Relaxed structures: Im-3m Na(100) on I4/mmm Rb2CaH4(001)

9 cells of Na(100) on 8 of Rb2CaH4(001), with [010] along [1-10]; the film is strained by +0.5% and +0.5% in the plane and −0.1% along its normal. The learned potential PET-MAD placed the film on the substrate, for up to three pairs of terminations. DFT then relaxed up to 6 Å on each side of the interface, with the rest of the substrate held and the rest of the film rigid, and the same atoms of each slab alone.

The interface (Ca24H96Na54Rb48), relaxed in r2SCAN+rVV10:
222
Lattice="8.918 8.918 0 -8.918 8.918 0 0 0 46.08" pbc="T T F"
H 0 4.451 6.85
H -4.459 8.91 6.85
H 0 8.91 6.85
H 4.459 8.91 6.85
H -4.459 13.369 6.85
H 0 13.369 6.85
H 4.459 13.369 6.85
H 0 17.828 6.85
Rb -2.229 6.684 6.946
Rb 2.23 6.684 6.946
Rb -6.689 11.143 6.946
Rb -2.23 11.143 6.946
Rb 2.23 11.143 6.946
Rb 6.689 11.143 6.946
Rb -2.23 15.601 6.946
Rb 2.23 15.601 6.946
Ca -0.001 0.001 9.142
Ca -4.46 4.46 9.142
Ca -0.001 4.46 9.142
Ca 4.458 4.46 9.142
Ca -4.46 8.919 9.142
Ca -0.001 8.919 9.142
Ca 4.458 8.919 9.142
Ca -0.001 13.378 9.142
H 0.004 2.231 9.162
H -2.232 4.461 9.159
H 2.227 4.461 9.159
H -4.456 6.69 9.162
H 0.004 6.69 9.162
H 4.463 6.69 9.162
H -6.691 8.92 9.159
H -2.232 8.92 9.159
H 2.227 8.92 9.159
H 6.686 8.92 9.159
H -4.456 11.149 9.162
H 0.003 11.149 9.162
H 4.463 11.149 9.162
H -2.232 13.379 9.159
H 2.227 13.379 9.159
H 0.003 15.608 9.162
Rb -2.23 2.23 11.316
Rb 2.229 2.229 11.316
Rb -6.689 6.689 11.316
Rb -2.23 6.689 11.316
Rb 2.23 6.689 11.316
Rb 6.689 6.689 11.316
Rb -2.229 11.148 11.316
Rb 2.229 11.148 11.316
H 0 0 11.439
H -4.459 4.459 11.439
H 0 4.459 11.439
H 4.459 4.459 11.439
H -4.459 8.918 11.439
H 0 8.918 11.439
H 4.459 8.918 11.439
H 0 13.377 11.439
H -2.229 2.229 14.192
H 2.229 2.229 14.192
H -6.689 6.689 14.192
H -2.23 6.689 14.192
H 2.23 6.689 14.192
H 6.689 6.689 14.192
H -2.229 11.148 14.192
H 2.229 11.148 14.192
Rb 0 0 14.316
Rb -4.459 4.459 14.316
Rb 0 4.459 14.316
Rb 4.459 4.459 14.316
Rb -4.459 8.918 14.316
Rb 0 8.918 14.316
Rb 4.459 8.918 14.316
Rb 0 13.377 14.316
Ca -2.23 2.23 16.494
H 0 2.229 16.494
Ca 2.229 2.229 16.494
H -2.229 4.459 16.494
H 2.229 4.459 16.494
Ca -6.689 6.689 16.494
H -4.459 6.689 16.494
Ca -2.23 6.689 16.494
H 0 6.689 16.494
Ca 2.23 6.689 16.494
H 4.459 6.689 16.494
Ca 6.689 6.689 16.494
H -6.689 8.918 16.494
H -2.229 8.918 16.494
H 2.229 8.918 16.494
H 6.689 8.918 16.494
H -4.459 11.148 16.494
Ca -2.229 11.148 16.494
H 0 11.148 16.494
Ca 2.229 11.148 16.494
H 4.459 11.148 16.494
H -2.229 13.377 16.494
H 2.23 13.377 16.494
H 0 15.607 16.494
Rb 0 0 18.672
Rb -4.459 4.459 18.672
Rb 0 4.459 18.672
Rb 4.459 4.459 18.672
Rb -4.459 8.918 18.672
Rb 0 8.918 18.672
Rb 4.459 8.918 18.672
Rb 0 13.377 18.672
H -2.23 2.23 18.796
H 2.229 2.229 18.796
H -6.689 6.689 18.796
H -2.23 6.689 18.796
H 2.23 6.689 18.796
H 6.689 6.689 18.796
H -2.229 11.148 18.796
H 2.229 11.148 18.796
H 0 0 21.549
H -4.459 4.459 21.549
H 0 4.459 21.549
H 4.459 4.459 21.549
H -4.459 8.918 21.549
H 0 8.918 21.549
H 4.459 8.918 21.549
H 0 13.377 21.549
Rb -2.229 2.229 21.672
Rb 2.229 2.229 21.672
Rb -6.689 6.689 21.672
Rb -2.23 6.689 21.672
Rb 2.23 6.689 21.672
Rb 6.689 6.689 21.672
Rb -2.229 11.148 21.672
Rb 2.229 11.148 21.672
Ca -4.46 4.472 23.786
H -2.232 4.469 23.778
Ca -0.017 4.468 23.828
H -4.461 6.708 23.803
H 0.01 6.686 23.814
Ca -4.46 8.926 23.837
Ca 0.018 8.906 23.841
H 2.239 8.915 23.812
Ca 4.458 8.927 23.821
H 6.677 8.914 23.812
Ca 8.897 8.906 23.841
H 4.458 11.152 23.79
Ca -4.46 13.369 23.847
Ca 0.015 13.386 23.828
H 2.23 13.385 23.778
H -0.014 15.604 23.814
H -0.01 2.23 23.87
H 2.223 4.451 23.878
H 4.457 6.685 23.869
H -6.697 8.929 23.876
H -2.223 8.928 23.877
H -4.46 11.149 23.861
H 0.004 11.148 23.87
H -2.225 13.37 23.879
Rb -2.276 2.31 25.937
Rb 2.274 11.227 25.936
Rb 2.185 2.218 26
H -4.46 4.482 26.013
Rb 2.258 6.632 25.983
Rb -6.607 6.684 25.989
Rb -2.313 6.684 25.989
Rb -2.187 11.136 26.001
Rb -2.263 15.551 25.983
H -0.147 4.521 26.127
H 0.135 8.823 26.126
H 8.782 8.823 26.126
H 4.459 9.024 26.116
H 0.147 13.438 26.127
H 4.456 4.487 26.173
H -4.46 8.875 26.152
Na -0.47 4.592 28.44
Na 0.453 8.641 28.418
Na 8.463 8.637 28.416
Na 4.459 9.362 28.363
Na 0.469 13.51 28.439
Na -4.46 8.864 28.519
Na 4.456 4.47 28.608
Na 1.576 2.126 29.869
Na -1.58 11.051 29.873
Na -4.458 4.848 30.155
Na -1.91 2.007 30.74
Na 1.91 10.928 30.739
Na -7.171 7.595 30.859
Na -1.751 7.599 30.857
Na -1.689 14.391 30.95
Na 1.684 5.464 30.954
Na 4.455 7.82 31.2
Na -4.462 10.916 31.472
Na -1.481 4.846 32.975
Na 1.474 13.763 32.977
Na -4.461 7.8 33.097
Na 1.339 8.15 33.061
Na 7.573 8.151 33.064
Na 4.458 11.002 33.149
Na 1.351 2.022 33.233
Na 4.458 4.962 33.222
Na -1.357 10.939 33.234
Na -1.489 2.017 35.164
Na -4.462 4.989 35.164
Na 1.483 4.989 35.164
Na -7.435 7.962 35.164
Na -1.489 7.962 35.164
Na 4.456 7.962 35.164
Na -4.462 10.935 35.164
Na 1.483 10.935 35.164
Na -1.489 13.907 35.164
Na 1.475 2.006 37.237
Na -1.498 4.979 37.237
Na 4.448 4.979 37.237
Na -4.47 7.951 37.237
Na 1.475 7.951 37.237
Na 7.42 7.951 37.237
Na -1.498 10.924 37.237
Na 4.448 10.924 37.237
Na 1.475 13.897 37.237
Na -1.496 2.009 39.339
Na -4.469 4.982 39.339
Na 1.476 4.982 39.339
Na -7.442 7.954 39.339
Na -1.497 7.954 39.339
Na 4.449 7.954 39.339
Na -4.469 10.927 39.339
Na 1.476 10.927 39.339
Na -1.497 13.9 39.339

The strained slab of Im-3m Na(100) alone (Na54), relaxed in r2SCAN+rVV10:
54
Lattice="8.918 8.918 0 -8.918 8.918 0 0 0 24" pbc="T T F"
Na 1.479 2.002 6.805
Na -1.492 4.982 6.805
Na 4.452 4.983 6.779
Na 1.482 7.941 6.78
Na -4.462 7.971 6.799
Na 7.413 7.96 6.783
Na -1.494 10.94 6.782
Na 4.45 10.933 6.8
Na 1.482 13.912 6.791
Na -1.499 2.009 8.943
Na -4.459 4.99 8.932
Na 1.482 4.985 8.938
Na -7.448 7.962 8.93
Na -1.493 7.973 8.932
Na 4.448 7.951 8.938
Na -4.465 10.937 8.937
Na 1.464 10.943 8.932
Na -1.5 13.911 8.928
Na 1.481 2.014 10.984
Na -1.495 4.988 10.977
Na 4.453 4.987 10.985
Na -4.467 7.957 10.977
Na 1.471 7.964 10.977
Na 7.428 7.958 10.983
Na -1.491 10.94 10.984
Na 4.44 10.927 10.969
Na 1.48 13.911 10.973
Na -1.489 2.016 13.046
Na -4.461 4.989 13.046
Na 1.484 4.989 13.046
Na -7.434 7.961 13.046
Na -1.489 7.961 13.046
Na 4.457 7.961 13.046
Na -4.461 10.934 13.046
Na 1.484 10.934 13.046
Na -1.489 13.907 13.046
Na 1.476 2.005 15.119
Na -1.497 4.978 15.119
Na 4.448 4.978 15.119
Na -4.47 7.951 15.119
Na 1.476 7.951 15.119
Na 7.421 7.951 15.119
Na -1.497 10.923 15.119
Na 4.448 10.923 15.119
Na 1.476 13.896 15.119
Na -1.496 2.008 17.221
Na -4.468 4.981 17.221
Na 1.477 4.981 17.221
Na -7.441 7.954 17.221
Na -1.496 7.954 17.221
Na 4.45 7.954 17.221
Na -4.468 10.926 17.221
Na 1.477 10.926 17.221
Na -1.496 13.899 17.221
